Relaxed surfaces of Zr3Si (P42/n)

Miller indices refer to the conventional cell with roughly a = 11.0 Å, c = 5.4 Å. A slab's termination, or an adsorbate's site, needn't be the most stable one. Unless it was free, the lattice is the bulk crystal's, which may come from another functional.

A (110) slab with OH added as an adsorbate (1 H, 1 O, 32 Si and 96 Zr atoms), relaxed in RPBE with the first 64 atoms held:
130
Lattice="10.9488 0 0 0 15.6926 0 0 0 29.4877" pbc="T T F"
Zr 1.458 3.693 6.501
Zr 6.932 3.693 6.501
Zr 4.017 11.539 6.501
Zr 9.491 11.539 6.501
Si 2.801 1.334 6.8
Si 8.276 1.334 6.8
Si 2.673 9.181 6.8
Si 8.147 9.181 6.8
Zr 0.053 0.906 7.364
Zr 5.528 0.906 7.364
Si 0.134 5.962 7.383
Si 5.608 5.962 7.383
Zr 5.421 8.752 7.364
Zr 10.895 8.752 7.364
Si 5.34 13.808 7.383
Si 10.815 13.808 7.383
Zr 2.823 6.566 7.769
Zr 8.297 6.566 7.769
Zr 2.652 14.412 7.769
Zr 8.126 14.412 7.769
Zr 4.147 3.634 7.911
Zr 9.622 3.634 7.911
Zr 1.327 11.481 7.911
Zr 6.801 11.481 7.911
Zr 1.311 4.213 9.502
Zr 6.786 4.213 9.502
Zr 4.163 12.059 9.502
Zr 9.638 12.059 9.502
Zr 2.586 1.303 9.562
Zr 8.06 1.303 9.562
Zr 2.888 9.149 9.562
Zr 8.363 9.149 9.562
Si 5.274 1.939 9.963
Si 10.748 1.939 9.963
Zr 5.326 6.976 9.975
Zr 10.8 6.976 9.975
Si 0.201 9.785 9.963
Si 5.675 9.785 9.963
Zr 0.148 14.823 9.975
Zr 5.623 14.823 9.975
Si 2.536 6.562 10.618
Si 8.011 6.562 10.618
Si 2.938 14.409 10.618
Si 8.412 14.409 10.618
Zr 3.935 4.124 11.109
Zr 9.41 4.124 11.109
Zr 1.539 11.971 11.109
Zr 7.013 11.971 11.109
Zr 4.054 0.818 12.313
Zr 9.528 0.818 12.313
Zr 1.42 8.664 12.313
Zr 6.895 8.664 12.313
Zr 1.198 2.429 12.401
Zr 6.673 2.429 12.401
Zr 4.276 10.276 12.401
Zr 9.751 10.276 12.401
Zr 1.198 5.417 12.804
Zr 6.673 5.417 12.804
Zr 4.276 13.263 12.804
Zr 9.751 13.263 12.804
Zr 4.054 7.028 12.891
Zr 9.528 7.028 12.891
Zr 1.42 14.875 12.891
Zr 6.895 14.875 12.891
Zr 3.923 3.725 14.102
Zr 9.398 3.727 14.104
Zr 1.551 11.572 14.109
Zr 7.028 11.576 14.104
Si 2.524 1.285 14.587
Si 8 1.288 14.585
Si 2.946 9.135 14.59
Si 8.424 9.138 14.59
Zr 5.309 0.882 15.206
Zr 10.786 0.876 15.212
Si 5.275 5.909 15.241
Si 10.751 5.911 15.245
Zr 0.163 8.731 15.222
Zr 5.638 8.73 15.207
Si 5.67 13.758 15.244
Si 0.199 13.748 15.255
Zr 2.584 6.542 15.634
Zr 8.058 6.541 15.626
Zr 2.885 14.384 15.643
Zr 8.367 14.384 15.633
Zr 1.305 3.635 15.735
Zr 6.782 3.636 15.74
Zr 4.161 11.485 15.758
Zr 9.645 11.48 15.758
Zr 4.148 4.19 17.349
Zr 9.618 4.191 17.349
Zr 2.851 1.277 17.405
Zr 8.331 1.271 17.404
Zr 2.621 9.116 17.415
Zr 8.096 9.112 17.411
Zr 1.329 12.037 17.402
Zr 6.801 12.041 17.358
Si 0.189 1.917 17.802
Si 5.666 1.915 17.797
Zr 5.633 6.949 17.832
Si 5.29 9.755 17.8
Si 10.758 9.752 17.835
Zr 5.307 14.808 17.841
Zr 10.792 14.811 17.849
Zr 0.164 6.948 17.851
Si 2.932 6.536 18.427
Si 8.402 6.531 18.421
Si 2.536 14.403 18.445
Si 8.016 14.392 18.428
Zr 1.525 4.089 19.035
Zr 6.995 4.088 19.03
Zr 3.993 11.957 18.98
Zr 9.424 11.955 19.026
Zr 4.119 2.317 20.041
Zr 9.587 2.308 20.047
Zr 6.821 10.153 20.051
Zr 1.312 0.746 20.178
Zr 6.797 0.711 20.158
Zr 4.156 8.518 20.157
Zr 9.604 8.502 20.17
Zr 1.3 10.116 20.159
Zr 4.453 5.422 20.372
Zr 9.922 5.407 20.362
Zr 1.077 13.255 20.447
Zr 6.493 13.271 20.358
Zr 1.491 7.07 20.711
Zr 6.946 7.129 20.687
Zr 3.989 15.022 20.681
Zr 9.462 14.995 20.69
O 1.459 11.575 21.778
H 2.285 11.551 22.293

A (110) slab with OH added as an adsorbate (1 H, 1 O, 32 Si and 96 Zr atoms), relaxed in RPBE with the first 64 atoms held:
130
Lattice="10.9488 0 0 0 15.6926 0 0 0 29.4877" pbc="T T F"
Zr 1.458 3.693 6.501
Zr 6.932 3.693 6.501
Zr 4.017 11.539 6.501
Zr 9.491 11.539 6.501
Si 2.801 1.334 6.8
Si 8.276 1.334 6.8
Si 2.673 9.181 6.8
Si 8.147 9.181 6.8
Zr 0.053 0.906 7.364
Zr 5.528 0.906 7.364
Si 0.134 5.962 7.383
Si 5.608 5.962 7.383
Zr 5.421 8.752 7.364
Zr 10.895 8.752 7.364
Si 5.34 13.808 7.383
Si 10.815 13.808 7.383
Zr 2.823 6.566 7.769
Zr 8.297 6.566 7.769
Zr 2.652 14.412 7.769
Zr 8.126 14.412 7.769
Zr 4.147 3.634 7.911
Zr 9.622 3.634 7.911
Zr 1.327 11.481 7.911
Zr 6.801 11.481 7.911
Zr 1.311 4.213 9.502
Zr 6.786 4.213 9.502
Zr 4.163 12.059 9.502
Zr 9.638 12.059 9.502
Zr 2.586 1.303 9.562
Zr 8.06 1.303 9.562
Zr 2.888 9.149 9.562
Zr 8.363 9.149 9.562
Si 5.274 1.939 9.963
Si 10.748 1.939 9.963
Zr 5.326 6.976 9.975
Zr 10.8 6.976 9.975
Si 0.201 9.785 9.963
Si 5.675 9.785 9.963
Zr 0.148 14.823 9.975
Zr 5.623 14.823 9.975
Si 2.536 6.562 10.618
Si 8.011 6.562 10.618
Si 2.938 14.409 10.618
Si 8.412 14.409 10.618
Zr 3.935 4.124 11.109
Zr 9.41 4.124 11.109
Zr 1.539 11.971 11.109
Zr 7.013 11.971 11.109
Zr 4.054 0.818 12.313
Zr 9.528 0.818 12.313
Zr 1.42 8.664 12.313
Zr 6.895 8.664 12.313
Zr 1.198 2.429 12.401
Zr 6.673 2.429 12.401
Zr 4.276 10.276 12.401
Zr 9.751 10.276 12.401
Zr 1.198 5.417 12.804
Zr 6.673 5.417 12.804
Zr 4.276 13.263 12.804
Zr 9.751 13.263 12.804
Zr 4.054 7.028 12.891
Zr 9.528 7.028 12.891
Zr 1.42 14.875 12.891
Zr 6.895 14.875 12.891
Zr 3.92 3.73 14.106
Zr 9.397 3.727 14.101
Zr 1.552 11.576 14.104
Zr 7.027 11.573 14.104
Si 2.526 1.29 14.586
Si 8 1.29 14.586
Si 2.947 9.136 14.6
Si 8.425 9.134 14.588
Zr 5.311 0.881 15.207
Zr 10.784 0.885 15.208
Si 5.278 5.908 15.247
Si 10.752 5.907 15.244
Zr 0.165 8.728 15.227
Zr 5.64 8.73 15.213
Si 0.197 13.757 15.243
Si 5.671 13.755 15.244
Zr 2.588 6.541 15.631
Zr 8.059 6.538 15.627
Zr 2.889 14.387 15.631
Zr 8.365 14.386 15.628
Zr 1.309 3.636 15.749
Zr 6.781 3.634 15.743
Zr 9.64 11.481 15.739
Zr 4.165 11.481 15.753
Zr 2.855 1.27 17.403
Zr 8.328 1.272 17.405
Zr 4.145 4.194 17.372
Zr 9.623 4.184 17.353
Zr 8.105 9.11 17.409
Zr 1.316 12.045 17.359
Zr 6.805 12.039 17.354
Zr 2.622 9.131 17.452
Si 0.191 1.915 17.802
Si 5.664 1.913 17.801
Zr 0.164 6.942 17.843
Zr 5.644 6.948 17.844
Si 5.302 9.761 17.813
Si 10.765 9.77 17.822
Zr 5.309 14.802 17.843
Zr 10.782 14.808 17.84
Si 8.411 6.527 18.423
Si 2.939 6.556 18.432
Si 2.536 14.39 18.424
Si 8.011 14.393 18.422
Zr 7.003 4.079 19.037
Zr 3.947 11.94 19.022
Zr 9.427 11.954 19.039
Zr 1.505 4.089 19.051
Zr 4.115 2.289 20.044
Zr 9.604 2.283 20.054
Zr 9.629 8.518 20.147
Zr 6.875 10.144 20.056
Zr 1.352 10.196 20.098
Zr 1.318 0.704 20.161
Zr 6.785 0.708 20.163
Zr 4.222 8.577 20.199
Zr 4.477 5.427 20.34
Zr 9.896 5.391 20.38
Zr 1.009 13.28 20.36
Zr 6.489 13.271 20.358
Zr 6.987 7.113 20.709
Zr 1.494 7.151 20.672
Zr 3.983 14.964 20.692
Zr 9.445 14.975 20.692
O 2.522 8.952 21.654
H 2.651 9.201 22.585

A (110) slab with OH added as an adsorbate (1 H, 1 O, 32 Si and 96 Zr atoms), relaxed in RPBE with the first 64 atoms held:
130
Lattice="10.9488 0 0 0 15.6926 0 0 0 29.4877" pbc="T T F"
Zr 1.458 3.693 6.501
Zr 6.932 3.693 6.501
Zr 4.017 11.539 6.501
Zr 9.491 11.539 6.501
Si 2.801 1.334 6.8
Si 8.276 1.334 6.8
Si 2.673 9.181 6.8
Si 8.147 9.181 6.8
Zr 0.053 0.906 7.364
Zr 5.528 0.906 7.364
Si 0.134 5.962 7.383
Si 5.608 5.962 7.383
Zr 5.421 8.752 7.364
Zr 10.895 8.752 7.364
Si 5.34 13.808 7.383
Si 10.815 13.808 7.383
Zr 2.823 6.566 7.769
Zr 8.297 6.566 7.769
Zr 2.652 14.412 7.769
Zr 8.126 14.412 7.769
Zr 4.147 3.634 7.911
Zr 9.622 3.634 7.911
Zr 1.327 11.481 7.911
Zr 6.801 11.481 7.911
Zr 1.311 4.213 9.502
Zr 6.786 4.213 9.502
Zr 4.163 12.059 9.502
Zr 9.638 12.059 9.502
Zr 2.586 1.303 9.562
Zr 8.06 1.303 9.562
Zr 2.888 9.149 9.562
Zr 8.363 9.149 9.562
Si 5.274 1.939 9.963
Si 10.748 1.939 9.963
Zr 5.326 6.976 9.975
Zr 10.8 6.976 9.975
Si 0.201 9.785 9.963
Si 5.675 9.785 9.963
Zr 0.148 14.823 9.975
Zr 5.623 14.823 9.975
Si 2.536 6.562 10.618
Si 8.011 6.562 10.618
Si 2.938 14.409 10.618
Si 8.412 14.409 10.618
Zr 3.935 4.124 11.109
Zr 9.41 4.124 11.109
Zr 1.539 11.971 11.109
Zr 7.013 11.971 11.109
Zr 4.054 0.818 12.313
Zr 9.528 0.818 12.313
Zr 1.42 8.664 12.313
Zr 6.895 8.664 12.313
Zr 1.198 2.429 12.401
Zr 6.673 2.429 12.401
Zr 4.276 10.276 12.401
Zr 9.751 10.276 12.401
Zr 1.198 5.417 12.804
Zr 6.673 5.417 12.804
Zr 4.276 13.263 12.804
Zr 9.751 13.263 12.804
Zr 4.054 7.028 12.891
Zr 9.528 7.028 12.891
Zr 1.42 14.875 12.891
Zr 6.895 14.875 12.891
Zr 3.917 3.728 14.106
Zr 9.394 3.728 14.104
Zr 1.551 11.578 14.106
Zr 7.031 11.576 14.104
Si 2.522 1.288 14.586
Si 8.002 1.289 14.591
Si 2.948 9.137 14.586
Si 8.423 9.134 14.587
Zr 5.308 0.88 15.208
Zr 10.784 0.883 15.219
Si 5.276 5.907 15.244
Si 10.75 5.908 15.246
Zr 0.163 8.727 15.209
Zr 5.638 8.727 15.209
Si 5.675 13.753 15.245
Si 0.194 13.76 15.256
Zr 2.583 6.538 15.627
Zr 8.057 6.536 15.628
Zr 2.892 14.383 15.628
Zr 8.365 14.391 15.644
Zr 1.308 3.635 15.743
Zr 6.782 3.631 15.742
Zr 9.642 11.477 15.743
Zr 4.166 11.482 15.75
Zr 2.859 1.277 17.4
Zr 8.331 1.264 17.421
Zr 4.149 4.192 17.36
Zr 9.621 4.186 17.371
Zr 2.623 9.113 17.406
Zr 8.094 9.116 17.407
Zr 1.326 12.037 17.36
Zr 6.803 12.034 17.357
Si 0.195 1.909 17.827
Si 5.668 1.921 17.805
Zr 0.162 6.951 17.844
Zr 5.632 6.96 17.839
Si 5.288 9.76 17.803
Si 10.761 9.756 17.803
Zr 5.319 14.802 17.833
Zr 10.779 14.797 17.882
Si 2.933 6.537 18.422
Si 8.402 6.54 18.423
Si 2.553 14.386 18.428
Si 8.012 14.373 18.443
Zr 1.528 4.083 19.044
Zr 6.985 4.099 19.046
Zr 3.947 11.931 19.023
Zr 9.417 11.915 19.057
Zr 6.786 0.689 20.144
Zr 4.122 2.283 20.052
Zr 9.607 2.36 20.068
Zr 1.358 10.122 20.052
Zr 6.839 10.137 20.056
Zr 1.359 0.692 20.185
Zr 4.156 8.548 20.161
Zr 9.632 8.543 20.164
Zr 1.034 13.225 20.329
Zr 4.444 5.432 20.367
Zr 9.918 5.418 20.361
Zr 6.483 13.254 20.374
Zr 1.494 7.114 20.692
Zr 6.96 7.128 20.692
Zr 9.421 14.93 20.74
Zr 4.002 14.962 20.701
O 10.559 1.007 21.639
H 10.701 1.233 22.575

A (110) slab with OH added as an adsorbate (1 H, 1 O, 32 Si and 96 Zr atoms), relaxed in RPBE with the first 64 atoms held:
130
Lattice="10.9488 0 0 0 15.6926 0 0 0 29.4877" pbc="T T F"
Zr 1.489 7.141 6.286
Zr 6.964 7.141 6.286
Zr 3.985 14.987 6.286
Zr 9.46 14.987 6.286
Zr 4.466 5.427 6.615
Zr 9.94 5.427 6.615
Zr 1.008 13.274 6.615
Zr 6.483 13.274 6.615
Zr 1.316 0.706 6.817
Zr 6.79 0.706 6.817
Zr 4.159 8.553 6.817
Zr 9.633 8.553 6.817
Zr 4.126 2.31 6.938
Zr 9.6 2.31 6.938
Zr 1.348 10.156 6.938
Zr 6.823 10.156 6.938
Zr 1.531 4.101 7.945
Zr 7.006 4.101 7.945
Zr 3.943 11.947 7.945
Zr 9.417 11.947 7.945
Si 2.939 6.546 8.549
Si 8.413 6.546 8.549
Si 2.535 14.392 8.549
Si 8.01 14.392 8.549
Zr 0.165 6.963 9.139
Zr 5.639 6.963 9.139
Zr 5.309 14.81 9.139
Zr 10.784 14.81 9.139
Si 0.201 1.926 9.182
Si 5.675 1.926 9.182
Si 5.274 9.773 9.182
Si 10.748 9.773 9.182
Zr 2.86 1.278 9.576
Zr 8.334 1.278 9.576
Zr 4.158 4.199 9.627
Zr 9.632 4.199 9.627
Zr 2.614 9.124 9.576
Zr 8.089 9.124 9.576
Zr 1.316 12.046 9.627
Zr 6.791 12.046 9.627
Zr 1.317 3.634 11.28
Zr 6.791 3.634 11.28
Zr 2.589 6.551 11.332
Zr 8.063 6.551 11.332
Zr 4.158 11.48 11.28
Zr 9.632 11.48 11.28
Zr 2.886 14.397 11.332
Zr 8.36 14.397 11.332
Si 5.274 5.907 11.746
Si 10.748 5.907 11.746
Si 0.201 13.754 11.746
Si 5.675 13.754 11.746
Zr 5.326 0.87 11.757
Zr 10.8 0.87 11.757
Zr 0.148 8.716 11.757
Zr 5.623 8.716 11.757
Si 2.536 1.284 12.401
Si 8.011 1.284 12.401
Si 2.938 9.13 12.401
Si 8.412 9.13 12.401
Zr 3.935 3.722 12.891
Zr 9.41 3.722 12.891
Zr 1.539 11.568 12.891
Zr 7.013 11.568 12.891
Zr 4.05 7.022 14.106
Zr 9.529 7.025 14.107
Zr 1.424 14.873 14.105
Zr 6.897 14.869 14.108
Zr 1.192 5.432 14.196
Zr 6.666 5.426 14.195
Zr 4.285 13.278 14.196
Zr 9.762 13.273 14.207
Zr 1.185 2.423 14.571
Zr 6.66 2.421 14.573
Zr 4.293 10.267 14.564
Zr 9.762 10.277 14.579
Zr 4.058 0.81 14.663
Zr 9.53 0.808 14.663
Zr 6.888 8.648 14.658
Zr 1.413 8.657 14.664
Zr 3.944 4.112 15.862
Zr 9.422 4.109 15.86
Zr 1.521 11.969 15.863
Zr 7.024 11.951 15.869
Si 2.54 6.568 16.406
Si 8.017 6.56 16.401
Si 2.936 14.42 16.405
Si 8.408 14.412 16.409
Si 5.277 1.924 17.029
Si 10.752 1.918 17.03
Zr 5.325 6.984 17.014
Zr 10.801 6.99 17.023
Si 0.199 9.784 17.042
Si 5.674 9.767 17.022
Zr 0.15 14.825 17.014
Zr 5.629 14.832 17.017
Zr 2.586 1.312 17.428
Zr 8.063 1.308 17.431
Zr 8.361 9.145 17.391
Zr 2.894 9.151 17.42
Zr 1.305 4.213 17.484
Zr 6.786 4.212 17.487
Zr 4.164 12.061 17.476
Zr 9.639 12.072 17.518
Zr 4.15 3.64 19.069
Zr 9.624 3.642 19.07
Zr 1.372 11.482 19.056
Zr 6.79 11.491 19.054
Zr 2.827 6.57 19.236
Zr 8.299 6.591 19.232
Zr 2.66 14.422 19.238
Zr 8.132 14.423 19.234
Zr 0.063 0.899 19.633
Zr 5.541 0.918 19.637
Si 0.135 5.973 19.613
Si 5.612 5.972 19.608
Zr 5.446 8.762 19.625
Zr 10.916 8.768 19.631
Si 5.345 13.819 19.602
Si 10.824 13.79 19.6
Si 2.813 1.343 20.189
Si 8.29 1.343 20.194
Si 2.694 9.183 20.181
Si 8.176 9.236 20.163
Zr 1.459 3.699 20.482
Zr 6.942 3.7 20.486
Zr 4.037 11.546 20.481
Zr 9.526 11.579 20.793
O 9.512 11.908 22.717
H 9.894 12.221 23.545

A (110) slab with N added as an adsorbate (1 N, 32 Si and 96 Zr atoms), relaxed in RPBE with the first 64 atoms held:
129
Lattice="10.9488 0 0 0 15.6926 0 0 0 29.4877" pbc="T T F"
Zr 1.458 3.693 6.501
Zr 6.932 3.693 6.501
Zr 4.017 11.539 6.501
Zr 9.491 11.539 6.501
Si 2.801 1.334 6.8
Si 8.276 1.334 6.8
Si 2.673 9.181 6.8
Si 8.147 9.181 6.8
Zr 0.053 0.906 7.364
Zr 5.528 0.906 7.364
Si 0.134 5.962 7.383
Si 5.608 5.962 7.383
Zr 5.421 8.752 7.364
Zr 10.895 8.752 7.364
Si 5.34 13.808 7.383
Si 10.815 13.808 7.383
Zr 2.823 6.566 7.769
Zr 8.297 6.566 7.769
Zr 2.652 14.412 7.769
Zr 8.126 14.412 7.769
Zr 4.147 3.634 7.911
Zr 9.622 3.634 7.911
Zr 1.327 11.481 7.911
Zr 6.801 11.481 7.911
Zr 1.311 4.213 9.502
Zr 6.786 4.213 9.502
Zr 4.163 12.059 9.502
Zr 9.638 12.059 9.502
Zr 2.586 1.303 9.562
Zr 8.06 1.303 9.562
Zr 2.888 9.149 9.562
Zr 8.363 9.149 9.562
Si 5.274 1.939 9.963
Si 10.748 1.939 9.963
Zr 5.326 6.976 9.975
Zr 10.8 6.976 9.975
Si 0.201 9.785 9.963
Si 5.675 9.785 9.963
Zr 0.148 14.823 9.975
Zr 5.623 14.823 9.975
Si 2.536 6.562 10.618
Si 8.011 6.562 10.618
Si 2.938 14.409 10.618
Si 8.412 14.409 10.618
Zr 3.935 4.124 11.109
Zr 9.41 4.124 11.109
Zr 1.539 11.971 11.109
Zr 7.013 11.971 11.109
Zr 4.054 0.818 12.313
Zr 9.528 0.818 12.313
Zr 1.42 8.664 12.313
Zr 6.895 8.664 12.313
Zr 1.198 2.429 12.401
Zr 6.673 2.429 12.401
Zr 4.276 10.276 12.401
Zr 9.751 10.276 12.401
Zr 1.198 5.417 12.804
Zr 6.673 5.417 12.804
Zr 4.276 13.263 12.804
Zr 9.751 13.263 12.804
Zr 4.054 7.028 12.891
Zr 9.528 7.028 12.891
Zr 1.42 14.875 12.891
Zr 6.895 14.875 12.891
Zr 3.923 3.729 14.11
Zr 9.39 3.727 14.109
Zr 1.558 11.576 14.103
Zr 7.028 11.576 14.102
Si 2.529 1.29 14.595
Si 7.995 1.29 14.591
Si 2.949 9.135 14.584
Si 8.424 9.135 14.582
Zr 5.31 0.881 15.229
Zr 10.783 0.884 15.209
Si 5.276 5.91 15.245
Si 10.752 5.907 15.244
Zr 0.163 8.726 15.207
Zr 5.64 8.729 15.207
Si 0.201 13.756 15.245
Si 5.672 13.756 15.251
Zr 2.584 6.54 15.633
Zr 8.057 6.537 15.63
Zr 8.369 14.387 15.624
Zr 1.312 3.633 15.746
Zr 4.166 11.478 15.743
Zr 9.643 11.482 15.743
Zr 2.889 14.396 15.65
Zr 6.774 3.632 15.753
Zr 2.859 1.265 17.428
Zr 8.329 1.287 17.408
Zr 4.144 4.206 17.375
Zr 9.627 4.194 17.362
Zr 2.622 9.126 17.398
Zr 8.103 9.115 17.398
Zr 1.336 12.039 17.351
Zr 6.809 12.036 17.351
Si 0.196 1.918 17.809
Si 5.65 1.904 17.846
Zr 0.158 6.965 17.839
Zr 5.635 6.96 17.84
Si 5.292 9.757 17.798
Si 10.766 9.766 17.801
Zr 10.796 14.807 17.83
Zr 5.305 14.756 17.863
Si 8.407 6.543 18.422
Si 2.931 6.556 18.427
Si 8.029 14.399 18.42
Si 2.539 14.384 18.466
Zr 1.493 4.117 19.037
Zr 3.945 11.9 19.049
Zr 9.412 11.928 19.025
Zr 6.996 4.091 19.05
Zr 9.61 2.294 20.05
Zr 6.846 10.111 20.046
Zr 4.102 2.36 20.147
Zr 1.378 10.141 20.051
Zr 1.285 0.699 20.175
Zr 6.783 0.698 20.221
Zr 4.154 8.572 20.163
Zr 9.636 8.556 20.159
Zr 6.565 13.204 20.326
Zr 9.914 5.438 20.368
Zr 4.458 5.484 20.379
Zr 0.976 13.248 20.36
Zr 1.488 7.13 20.692
Zr 6.974 7.122 20.695
Zr 9.501 14.951 20.7
Zr 3.942 14.905 20.82
N 4.992 0.889 21.278

A (101) slab (16 Si and 48 Zr atoms), relaxed in RPBE:
64
Lattice="11.0964 0 0 0 12.3733 0 0 0 24.3156" pbc="T T F"
Si 2.358 0.893 7.61
Zr 7.42 9.534 7.767
Zr 8.075 6.271 7.936
Zr 1.871 3.56 8.073
Zr 4.847 2.119 8.34
Zr 10.245 8.23 8.342
Si 10.661 5.369 8.422
Zr 4.248 11.355 8.359
Zr 1.371 10.857 8.636
Zr 10.833 1.055 8.754
Si 6.091 4.577 8.84
Zr 5.28 7.308 8.82
Zr 8.676 3.5 9.073
Zr 7.395 0.284 9.179
Zr 1.781 6.61 9.535
Si 3.256 9.093 9.58
Si 7.894 8.063 9.896
Zr 9.245 10.567 10.126
Zr 2.486 1.418 10.346
Zr 3.745 4.483 10.395
Zr 5.948 9.925 10.434
Si 5.034 0.267 10.578
Zr 0.377 3.717 10.601
Zr 9.88 6.424 10.932
Zr 6.365 2.644 10.971
Si 0.51 11.836 10.974
Zr 0.712 8.902 11.061
Zr 6.79 5.896 11.197
Zr 9.477 1.272 11.507
Zr 3.067 10.966 11.649
Si 8.784 3.97 11.757
Zr 4.018 7.575 11.802
Zr 7.078 12.065 12.513
Si 2.312 3.296 12.559
Zr 8.03 8.673 12.667
Zr 1.619 5.994 12.808
Zr 4.307 1.37 13.118
Zr 4.732 4.622 13.345
Si 10.586 7.804 13.341
Zr 10.384 10.738 13.254
Zr 1.217 0.843 13.384
Zr 10.72 3.549 13.715
Si 6.062 6.999 13.738
Zr 7.352 2.783 13.921
Zr 5.148 9.715 13.882
Zr 8.61 5.848 13.969
Zr 1.851 9.072 14.189
Si 3.202 11.576 14.42
Si 7.841 10.546 14.735
Zr 9.315 0.656 14.781
Zr 3.702 6.982 15.137
Zr 2.421 3.766 15.242
Si 5.005 2.689 15.476
Zr 5.817 12.332 15.495
Zr 0.264 6.211 15.562
Zr 9.726 8.783 15.68
Si 0.436 1.897 15.893
Zr 6.25 5.147 15.975
Zr 6.848 8.285 15.957
Zr 0.851 11.41 15.973
Zr 9.225 3.706 16.243
Zr 3.021 0.995 16.379
Zr 3.676 10.106 16.548
Si 8.738 6.373 16.706

A (101) slab with H added as an adsorbate (1 H, 16 Si and 48 Zr atoms), relaxed in RPBE with the first 32 atoms held:
65
Lattice="11.0964 0 0 0 12.3733 0 0 0 24.3156" pbc="T T F"
Si 2.358 0.893 6.36
Zr 7.42 9.534 6.517
Zr 8.075 6.271 6.686
Zr 1.871 3.56 6.823
Zr 4.847 2.119 7.09
Zr 10.245 8.23 7.092
Zr 4.248 11.355 7.109
Si 10.661 5.369 7.172
Zr 1.371 10.857 7.386
Zr 10.833 1.055 7.504
Si 6.091 4.577 7.59
Zr 5.28 7.308 7.57
Zr 8.676 3.5 7.823
Zr 7.395 0.284 7.929
Zr 1.781 6.61 8.285
Si 3.256 9.093 8.33
Si 7.894 8.063 8.646
Zr 9.245 10.567 8.876
Zr 2.486 1.418 9.096
Zr 3.745 4.483 9.145
Zr 5.948 9.925 9.184
Si 5.034 0.267 9.328
Zr 0.377 3.717 9.351
Zr 6.365 2.644 9.721
Zr 9.88 6.424 9.682
Si 0.51 11.836 9.724
Zr 0.712 8.902 9.811
Zr 6.79 5.896 9.947
Zr 9.477 1.272 10.257
Zr 3.067 10.966 10.399
Si 8.784 3.97 10.507
Zr 4.018 7.575 10.552
Si 2.313 3.296 11.319
Zr 7.081 12.063 11.265
Zr 8.02 8.668 11.421
Zr 1.607 5.992 11.51
Zr 4.31 1.369 11.867
Zr 10.383 10.734 12.001
Zr 1.221 0.833 12.129
Zr 4.736 4.614 12.096
Si 10.59 7.796 12.104
Zr 10.73 3.548 12.458
Si 6.042 6.996 12.501
Zr 5.149 9.714 12.635
Zr 7.358 2.781 12.676
Zr 8.605 5.841 12.71
Zr 1.863 9.066 12.916
Si 3.207 11.577 13.172
Zr 9.326 0.657 13.535
Si 7.84 10.544 13.485
Zr 3.664 6.915 13.935
Zr 2.425 3.815 14.019
Si 5.001 2.682 14.229
Zr 0.31 6.19 14.331
Zr 5.818 12.325 14.253
Zr 9.736 8.8 14.432
Si 0.46 1.895 14.637
Zr 6.271 5.125 14.728
Zr 6.848 8.277 14.71
Zr 0.857 11.401 14.721
Zr 9.262 3.73 14.986
Zr 3.031 0.978 15.148
H 2.257 5.662 15.076
Zr 3.67 10.094 15.291
Si 8.769 6.388 15.443

A (101) slab with H added as an adsorbate (1 H, 16 Si and 48 Zr atoms), relaxed in RPBE with the first 32 atoms held:
65
Lattice="11.0964 0 0 0 12.3733 0 0 0 24.3156" pbc="T T F"
Si 2.358 0.893 6.36
Zr 7.42 9.534 6.517
Zr 8.075 6.271 6.686
Zr 1.871 3.56 6.823
Zr 4.847 2.119 7.09
Zr 10.245 8.23 7.092
Zr 4.248 11.355 7.109
Si 10.661 5.369 7.172
Zr 1.371 10.857 7.386
Zr 10.833 1.055 7.504
Si 6.091 4.577 7.59
Zr 5.28 7.308 7.57
Zr 8.676 3.5 7.823
Zr 7.395 0.284 7.929
Zr 1.781 6.61 8.285
Si 3.256 9.093 8.33
Si 7.894 8.063 8.646
Zr 9.245 10.567 8.876
Zr 2.486 1.418 9.096
Zr 3.745 4.483 9.145
Zr 5.948 9.925 9.184
Si 5.034 0.267 9.328
Zr 0.377 3.717 9.351
Zr 6.365 2.644 9.721
Zr 9.88 6.424 9.682
Si 0.51 11.836 9.724
Zr 0.712 8.902 9.811
Zr 6.79 5.896 9.947
Zr 9.477 1.272 10.257
Zr 3.067 10.966 10.399
Si 8.784 3.97 10.507
Zr 4.018 7.575 10.552
Si 2.315 3.29 11.312
Zr 7.079 12.063 11.259
Zr 8.026 8.664 11.402
Zr 1.613 5.991 11.562
Zr 4.307 1.369 11.878
Zr 10.366 10.74 11.979
Zr 1.209 0.834 12.124
Zr 4.74 4.619 12.102
Si 10.582 7.821 12.119
Zr 10.722 3.535 12.472
Si 6.069 7.004 12.496
Zr 5.145 9.721 12.625
Zr 7.358 2.788 12.677
Zr 8.616 5.843 12.704
Zr 1.867 9.077 12.889
Si 3.188 11.584 13.188
Zr 9.318 0.644 13.525
Si 7.836 10.528 13.46
Zr 3.717 6.993 13.894
Zr 2.425 3.749 13.997
Si 5.014 2.684 14.231
Zr 0.267 6.204 14.31
Zr 5.816 12.318 14.254
Zr 9.784 8.89 14.51
Si 0.456 1.854 14.64
Zr 6.27 5.15 14.731
Zr 6.824 8.3 14.723
Zr 0.77 11.327 14.752
Zr 9.243 3.735 14.994
Zr 3.047 1 15.158
Zr 3.686 10.096 15.295
Si 8.751 6.413 15.429
H 10.619 10.161 15.9
